Relaxed point defects in ZrO2 (Pca21)

Each is one defect in a periodic cell, named by the atoms that it adds and removes. Nearby atoms may have rearranged, and its site needn't be the most stable one. Unless it was free, the lattice is the bulk crystal's, which may come from another functional.

As in place of one O atom (AsO63Zr32, charge -1), loosely relaxed in r2SCAN:
96
Lattice="10.5737 0 0 5.2868 -10.1458 0 5.2868 0 -10.1966" pbc="T T T"
Zr 13.359 -6.291 -10.195
Zr 18.63 -6.243 -10.195
O 19.851 -10.055 -9.07
O 14.704 -10.002 -8.955
O 9.252 -4.728 -8.969
O 6.766 -0.25 -9.001
O 11.96 -5.256 -8.917
O 17.204 -5.218 -8.948
O 14.609 -4.9 -8.922
O 12.014 -0.189 -8.941
O 16.553 -7.984 -8.362
O 13.92 -7.291 -8.365
O 11.276 -2.915 -8.372
O 5.966 -2.849 -8.372
O 13.926 -2.205 -8.393
O 8.431 -7.028 -8.301
O 8.637 -2.141 -8.311
As 10.906 -8.218 -7.936
Zr 18.407 -8.91 -7.689
Zr 15.706 -6.257 -7.664
Zr 13.087 -3.876 -7.661
Zr 7.687 -3.826 -7.673
Zr 10.478 -1.201 -7.659
Zr 5.149 -1.088 -7.688
Zr 13.245 -9.071 -7.64
Zr 10.307 -5.888 -7.584
O 9.138 -10.007 -6.385
O 14.552 -9.996 -6.356
O 6.493 -5.26 -6.384
O 14.44 -4.897 -6.378
O 6.637 -0.343 -6.366
O 11.849 -0.169 -6.413
O 11.809 -5.217 -6.334
O 9.1 -4.762 -6.321
O 7.286 -7.97 -5.808
O 15.201 -7.256 -5.819
O 7.235 -2.929 -5.772
O 12.521 -2.873 -5.832
O 4.596 -2.194 -5.84
O 9.918 -2.173 -5.781
O 12.676 -8.075 -5.621
O 9.907 -7.064 -5.532
Zr 10.785 -8.909 -5.202
Zr 16.065 -8.971 -5.128
Zr 13.395 -6.27 -5.088
Zr 8.083 -6.241 -5.075
Zr 5.444 -3.88 -5.109
Zr 8.111 -1.205 -5.111
Zr 13.397 -1.187 -5.129
Zr 10.752 -3.867 -5.048
O 9.358 -9.92 -3.866
O 14.637 -9.95 -3.857
O 11.997 -0.196 -3.87
O 6.692 -5.264 -3.81
O 12.011 -5.265 -3.807
O 14.643 -4.888 -3.826
O 9.344 -4.845 -3.782
O 6.692 -0.196 -3.845
O 5.984 -7.989 -3.26
O 5.988 -2.89 -3.257
O 11.304 -2.89 -3.257
O 3.356 -2.181 -3.272
O 8.628 -2.195 -3.262
O 11.264 -7.974 -3.234
O 8.575 -7.213 -3.178
O 13.928 -7.237 -3.236
Zr 7.789 -8.98 -2.589
Zr 13.037 -8.958 -2.614
Zr 5.122 -6.272 -2.553
Zr 10.393 -6.27 -2.566
Zr 7.762 -3.905 -2.551
Zr 5.129 -1.155 -2.606
Zr 10.4 -1.186 -2.605
Zr 13.071 -3.897 -2.544
O 14.428 -9.98 -1.362
O 1.265 -0.262 -1.357
O 9.17 -9.952 -1.299
O 6.506 -5.297 -1.27
O 11.776 -5.263 -1.283
O 3.875 -4.895 -1.286
O 9.133 -4.899 -1.255
O 6.517 -0.202 -1.3
O 9.871 -2.187 -0.765
O 7.21 -7.996 -0.725
O 12.524 -7.971 -0.715
O 4.557 -7.272 -0.721
O 9.867 -7.261 -0.698
O 1.955 -2.924 -0.696
O 7.23 -2.934 -0.717
O 4.608 -2.19 -0.744
Zr 5.423 -9.035 -0.178
Zr 10.763 -8.968 -0.023
Zr 5.455 -3.889 -0.046
Zr 10.7 -3.891 -0.017
Zr 2.832 -1.207 -0.036
Zr 8.075 -1.193 -0.048

As in place of one O atom (AsO63Zr32, charge +1), loosely relaxed in r2SCAN:
96
Lattice="10.5737 0 0 5.2868 -10.1458 0 5.2868 0 -10.1966" pbc="T T T"
O 9.253 -4.733 -8.961
O 6.766 -0.279 -9.012
O 14.752 -10.034 -8.931
O 11.929 -5.276 -8.91
O 17.195 -5.247 -8.948
O 14.581 -4.88 -8.919
O 12.137 -0.121 -8.941
O 9.568 -9.539 -8.792
O 13.835 -7.326 -8.379
O 5.952 -2.884 -8.36
O 11.317 -2.875 -8.436
O 13.95 -2.076 -8.398
O 16.517 -7.961 -8.349
O 8.471 -7.049 -8.271
O 8.637 -2.149 -8.296
As 10.818 -8.318 -7.983
Zr 13.229 -9.156 -7.666
Zr 13.071 -3.852 -7.668
Zr 7.679 -3.839 -7.671
Zr 18.292 -8.868 -7.603
Zr 15.657 -6.25 -7.648
Zr 10.263 -5.914 -7.592
Zr 5.181 -1.167 -7.624
Zr 10.484 -1.228 -7.619
O 9.142 -9.975 -6.366
O 6.473 -5.268 -6.39
O 11.783 -5.189 -6.369
O 14.404 -4.892 -6.38
O 11.805 -0.145 -6.394
O 14.511 -9.994 -6.327
O 9.104 -4.764 -6.338
O 6.638 -0.352 -6.344
O 12.567 -7.991 -5.858
O 12.5 -2.836 -5.883
O 4.592 -2.201 -5.853
O 7.226 -7.96 -5.75
O 15.165 -7.259 -5.813
O 7.226 -2.94 -5.774
O 9.907 -2.179 -5.782
O 9.878 -7.084 -5.602
Zr 10.772 -8.922 -5.188
Zr 16.016 -8.967 -5.074
Zr 13.366 -6.277 -5.115
Zr 8.08 -6.239 -5.077
Zr 5.433 -3.901 -5.102
Zr 8.105 -1.234 -5.075
Zr 13.391 -1.174 -5.123
Zr 10.752 -3.87 -5.046
O 9.372 -9.936 -3.855
O 11.999 -0.202 -3.873
O 14.634 -9.976 -3.798
O 6.676 -5.288 -3.817
O 12.007 -5.26 -3.826
O 9.338 -4.859 -3.799
O 14.629 -4.896 -3.828
O 6.705 -0.177 -3.836
O 11.298 -7.958 -3.29
O 13.929 -7.283 -3.299
O 6.003 -2.897 -3.276
O 11.31 -2.897 -3.257
O 3.363 -2.19 -3.295
O 5.97 -8.029 -3.183
O 8.597 -7.223 -3.207
O 8.641 -2.212 -3.235
Zr 7.83 -8.996 -2.614
Zr 13.045 -8.971 -2.57
Zr 5.106 -6.275 -2.57
Zr 10.405 -6.277 -2.571
Zr 7.763 -3.934 -2.573
Zr 13.082 -3.902 -2.554
Zr 5.14 -1.172 -2.599
Zr 10.413 -1.218 -2.58
O 1.304 -0.273 -1.378
O 9.185 -9.957 -1.285
O 6.514 -5.294 -1.279
O 11.794 -5.275 -1.294
O 3.873 -4.915 -1.286
O 9.15 -4.886 -1.262
O 6.517 -0.213 -1.287
O 14.444 -9.988 -1.25
O 4.604 -2.22 -0.767
O 7.256 -7.986 -0.749
O 12.514 -7.958 -0.729
O 4.556 -7.273 -0.736
O 9.879 -7.256 -0.703
O 1.956 -2.935 -0.694
O 7.229 -2.915 -0.741
O 9.889 -2.172 -0.708
Zr 5.525 -8.994 -0.291
Zr 5.446 -3.914 -0.061
Zr 8.06 -1.257 -0.058
Zr 10.77 -8.966 -0.02
Zr 8.085 -6.277 -0.005
Zr 13.336 -6.246 -0.002
Zr 10.719 -3.916 -0.032
Zr 2.858 -1.236 -0.04

As in place of one O atom (AsO63Zr32, charge +3), loosely relaxed in r2SCAN:
96
Lattice="10.5737 0 0 5.2868 -10.1458 0 5.2868 0 -10.1966" pbc="T T T"
Zr 13.374 -6.247 -10.149
O 19.88 -9.807 -8.972
O 6.682 -0.167 -8.95
O 11.884 -0.208 -8.962
O 14.567 -9.925 -8.941
O 11.742 -5.421 -8.914
O 17.255 -5.23 -8.937
O 9.243 -4.859 -8.909
O 14.733 -4.933 -8.905
O 16.54 -8.01 -8.404
O 8.515 -7.254 -8.36
O 13.911 -7.228 -8.356
O 11.106 -2.938 -8.358
O 11.22 -8.031 -8.329
O 16.313 -2.871 -8.319
O 8.511 -2.152 -8.349
O 13.794 -1.82 -8.281
Zr 18.285 -9.04 -7.678
Zr 13.046 -8.91 -7.656
Zr 10.192 -6.377 -7.7
Zr 10.317 -1.117 -7.674
Zr 5.174 -0.901 -7.709
Zr 15.749 -6.386 -7.605
Zr 7.738 -3.899 -7.619
Zr 14.378 -3.496 -7.467
As 11.94 -4.211 -7.413
O 14.424 -9.952 -6.383
O 9.176 -9.942 -6.377
O 11.791 -0.228 -6.396
O 6.517 -0.129 -6.353
O 6.479 -5.271 -6.338
O 9.076 -4.899 -6.328
O 14.486 -5.023 -6.176
O 7.216 -7.985 -5.862
O 12.466 -7.848 -5.873
O 4.578 -2.29 -5.929
O 9.838 -2.163 -5.869
O 15.177 -7.377 -5.824
O 9.876 -7.224 -5.811
O 7.203 -2.888 -5.782
O 12.464 -2.923 -5.79
Zr 16.048 -9.039 -5.088
Zr 10.728 -8.931 -5.076
Zr 8.067 -6.3 -5.09
Zr 8.078 -1.18 -5.107
Zr 13.365 -1.207 -5.125
Zr 10.579 -3.783 -4.951
Zr 13.503 -6.407 -4.931
Zr 5.549 -3.945 -4.923
O 12.005 -5.229 -4.06
O 9.347 -9.992 -3.843
O 14.631 -9.99 -3.821
O 6.762 -5.276 -3.757
O 9.341 -4.934 -3.754
O 6.695 -0.208 -3.821
O 12.005 -0.248 -3.826
O 14.717 -4.959 -3.705
O 3.396 -2.258 -3.353
O 6.014 -7.992 -3.278
O 11.336 -7.942 -3.307
O 8.665 -7.332 -3.313
O 8.705 -2.265 -3.347
O 13.981 -7.316 -3.185
O 6.041 -2.887 -3.204
O 11.28 -2.911 -3.188
Zr 7.773 -8.991 -2.563
Zr 10.379 -6.319 -2.553
Zr 13.079 -3.926 -2.617
Zr 5.105 -1.183 -2.555
Zr 13.041 -9.023 -2.528
Zr 5.195 -6.315 -2.456
Zr 7.804 -3.88 -2.473
Zr 10.401 -1.178 -2.52
O 11.819 -5.3 -1.377
O 9.149 -9.973 -1.292
O 14.447 -9.97 -1.285
O 3.848 -4.883 -1.256
O 1.23 -0.195 -1.28
O 6.503 -0.205 -1.294
O 6.525 -5.249 -1.231
O 9.169 -4.89 -1.222
O 12.477 -7.975 -0.734
O 7.204 -7.913 -0.746
O 9.826 -7.268 -0.744
O 1.929 -2.912 -0.731
O 7.193 -2.89 -0.663
O 4.549 -2.185 -0.72
O 9.821 -2.208 -0.702
O 4.566 -7.222 -0.644
Zr 5.36 -3.924 -0.056
Zr 10.771 -3.923 -0.105
Zr 10.705 -8.983 -0.043
Zr 5.457 -8.934 -0.045
Zr 13.315 -6.245 -0.03
Zr 2.783 -1.199 -0.022
Zr 8.05 -1.171 -0.016

As in place of one O atom (AsO63Zr32, atomic moments summing to 0.7 μB), loosely relaxed in r2SCAN:
96
Lattice="10.5737 0 0 5.2868 -10.1458 0 5.2868 0 -10.1966" pbc="T T T"
Zr 13.358 -6.294 -10.191
O 19.898 -9.951 -9.013
O 9.237 -4.724 -8.967
O 6.749 -0.259 -9.003
O 14.704 -10.012 -8.947
O 17.216 -5.259 -8.931
O 11.96 -5.248 -8.909
O 14.605 -4.907 -8.912
O 12.011 -0.199 -8.94
O 16.541 -7.979 -8.365
O 13.866 -7.32 -8.358
O 5.948 -2.873 -8.37
O 11.263 -2.935 -8.357
O 13.92 -2.17 -8.386
O 8.534 -7.116 -8.296
O 8.623 -2.133 -8.296
As 10.949 -8.122 -8.013
Zr 18.331 -8.933 -7.678
Zr 7.666 -3.827 -7.669
Zr 5.144 -1.117 -7.686
Zr 13.231 -9.14 -7.645
Zr 15.683 -6.263 -7.648
Zr 10.296 -5.821 -7.569
Zr 13.09 -3.865 -7.648
Zr 10.474 -1.222 -7.646
O 9.167 -9.954 -6.406
O 14.54 -9.997 -6.353
O 6.477 -5.258 -6.379
O 14.425 -4.896 -6.369
O 6.629 -0.326 -6.38
O 11.84 -0.169 -6.407
O 11.801 -5.19 -6.327
O 9.08 -4.744 -6.306
O 4.593 -2.184 -5.852
O 7.256 -7.965 -5.808
O 15.189 -7.256 -5.81
O 7.217 -2.915 -5.779
O 12.519 -2.851 -5.829
O 9.914 -2.167 -5.768
O 12.649 -8.05 -5.703
O 9.889 -7.072 -5.583
Zr 10.785 -8.894 -5.207
Zr 16.053 -8.967 -5.107
Zr 13.386 -6.272 -5.087
Zr 8.076 -6.247 -5.074
Zr 5.438 -3.879 -5.101
Zr 8.102 -1.215 -5.097
Zr 13.413 -1.168 -5.134
Zr 10.755 -3.848 -5.02
O 9.367 -9.921 -3.872
O 6.696 -0.187 -3.85
O 12 -0.199 -3.872
O 14.633 -9.956 -3.846
O 6.694 -5.263 -3.808
O 12.016 -5.26 -3.801
O 9.349 -4.855 -3.778
O 14.643 -4.888 -3.82
O 11.278 -7.961 -3.264
O 13.932 -7.253 -3.26
O 5.997 -2.888 -3.258
O 3.362 -2.181 -3.283
O 8.639 -2.204 -3.262
O 5.987 -7.999 -3.247
O 8.588 -7.221 -3.195
O 11.31 -2.896 -3.234
Zr 7.804 -8.985 -2.6
Zr 13.037 -8.961 -2.604
Zr 5.123 -6.273 -2.558
Zr 10.4 -6.271 -2.561
Zr 5.136 -1.158 -2.606
Zr 10.403 -1.195 -2.602
Zr 7.767 -3.91 -2.547
Zr 13.085 -3.898 -2.54
O 1.28 -0.273 -1.365
O 9.176 -9.956 -1.298
O 14.436 -9.99 -1.348
O 6.511 -5.292 -1.266
O 11.79 -5.276 -1.277
O 3.88 -4.909 -1.28
O 6.521 -0.202 -1.299
O 9.14 -4.896 -1.247
O 7.214 -7.998 -0.736
O 12.516 -7.973 -0.717
O 4.55 -7.287 -0.75
O 9.862 -7.266 -0.701
O 1.96 -2.938 -0.682
O 7.231 -2.908 -0.71
O 4.601 -2.197 -0.747
O 9.882 -2.185 -0.739
Zr 5.447 -9.038 -0.221
Zr 5.46 -3.888 -0.053
Zr 10.756 -8.972 -0.032
Zr 13.355 -6.256 -0.002
Zr 10.709 -3.911 -0.02
Zr 2.834 -1.221 -0.041
Zr 8.096 -1.189 -0.036

As in place of one O atom (AsO63Zr32, charge +2, atomic moments summing to 0.8 μB), loosely relaxed in r2SCAN:
96
Lattice="10.5737 0 0 5.2868 -10.1458 0 5.2868 0 -10.1966" pbc="T T T"
O 19.916 -9.893 -8.969
O 9.258 -4.81 -8.952
O 6.719 -0.041 -8.959
O 14.695 -9.975 -8.908
O 11.988 -5.268 -8.899
O 17.272 -5.297 -8.916
O 14.637 -4.892 -8.916
O 11.984 -0.246 -8.925
O 16.615 -7.941 -8.383
O 13.856 -7.304 -8.385
O 5.972 -2.855 -8.397
O 13.918 -2.145 -8.393
O 11.238 -2.979 -8.325
O 8.6 -2.128 -8.313
O 8.845 -7.342 -8.216
As 10.51 -8.259 -8.087
Zr 7.688 -3.842 -7.673
Zr 13.223 -9.063 -7.585
Zr 18.208 -9.047 -7.6
Zr 15.683 -6.25 -7.647
Zr 13.112 -3.849 -7.645
Zr 5.128 -1.173 -7.635
Zr 10.43 -1.243 -7.641
Zr 10.398 -5.795 -7.537
O 9.103 -10.002 -6.353
O 14.488 -9.989 -6.353
O 6.5 -5.266 -6.384
O 14.44 -4.899 -6.37
O 6.581 -0.269 -6.368
O 11.769 -0.174 -6.375
O 11.842 -5.158 -6.302
O 9.129 -4.737 -6.339
O 12.544 -7.969 -5.862
O 4.589 -2.209 -5.862
O 7.226 -7.959 -5.796
O 15.149 -7.283 -5.848
O 7.212 -2.908 -5.811
O 12.517 -2.837 -5.839
O 9.896 -2.155 -5.76
O 9.915 -7.08 -5.695
Zr 10.743 -8.92 -5.183
Zr 16.02 -8.953 -5.063
Zr 13.385 -6.258 -5.085
Zr 8.101 -6.249 -5.092
Zr 5.451 -3.894 -5.095
Zr 8.078 -1.219 -5.087
Zr 13.393 -1.194 -5.078
Zr 10.758 -3.819 -5.006
O 12.001 -0.187 -3.852
O 14.622 -9.963 -3.841
O 9.38 -9.934 -3.836
O 6.708 -5.277 -3.817
O 12.02 -5.248 -3.795
O 9.354 -4.866 -3.8
O 14.647 -4.888 -3.822
O 6.698 -0.176 -3.842
O 11.3 -7.94 -3.314
O 13.947 -7.27 -3.301
O 8.626 -7.243 -3.258
O 6.009 -2.887 -3.268
O 3.38 -2.185 -3.269
O 8.645 -2.211 -3.265
O 5.98 -8.013 -3.202
O 11.324 -2.885 -3.232
Zr 7.831 -8.98 -2.597
Zr 13.033 -8.955 -2.597
Zr 5.136 -6.257 -2.567
Zr 10.415 -6.264 -2.572
Zr 7.772 -3.915 -2.555
Zr 5.147 -1.168 -2.576
Zr 10.399 -1.202 -2.604
Zr 13.092 -3.887 -2.537
O 1.3 -0.296 -1.353
O 9.176 -9.952 -1.27
O 14.444 -9.989 -1.344
O 6.517 -5.272 -1.267
O 11.82 -5.282 -1.272
O 3.886 -4.896 -1.283
O 9.163 -4.884 -1.265
O 6.526 -0.187 -1.286
O 7.213 -7.967 -0.756
O 4.539 -7.259 -0.762
O 12.521 -7.961 -0.722
O 9.867 -7.269 -0.727
O 1.971 -2.926 -0.669
O 7.22 -2.892 -0.71
O 4.585 -2.181 -0.712
O 9.878 -2.183 -0.734
Zr 5.462 -9.014 -0.324
Zr 13.358 -6.232 -0.057
Zr 10.747 -8.971 -0.026
Zr 8.097 -6.271 -0.018
Zr 5.457 -3.881 -0.042
Zr 10.732 -3.896 -0.032
Zr 2.822 -1.187 -0.006
Zr 8.094 -1.201 -0.047
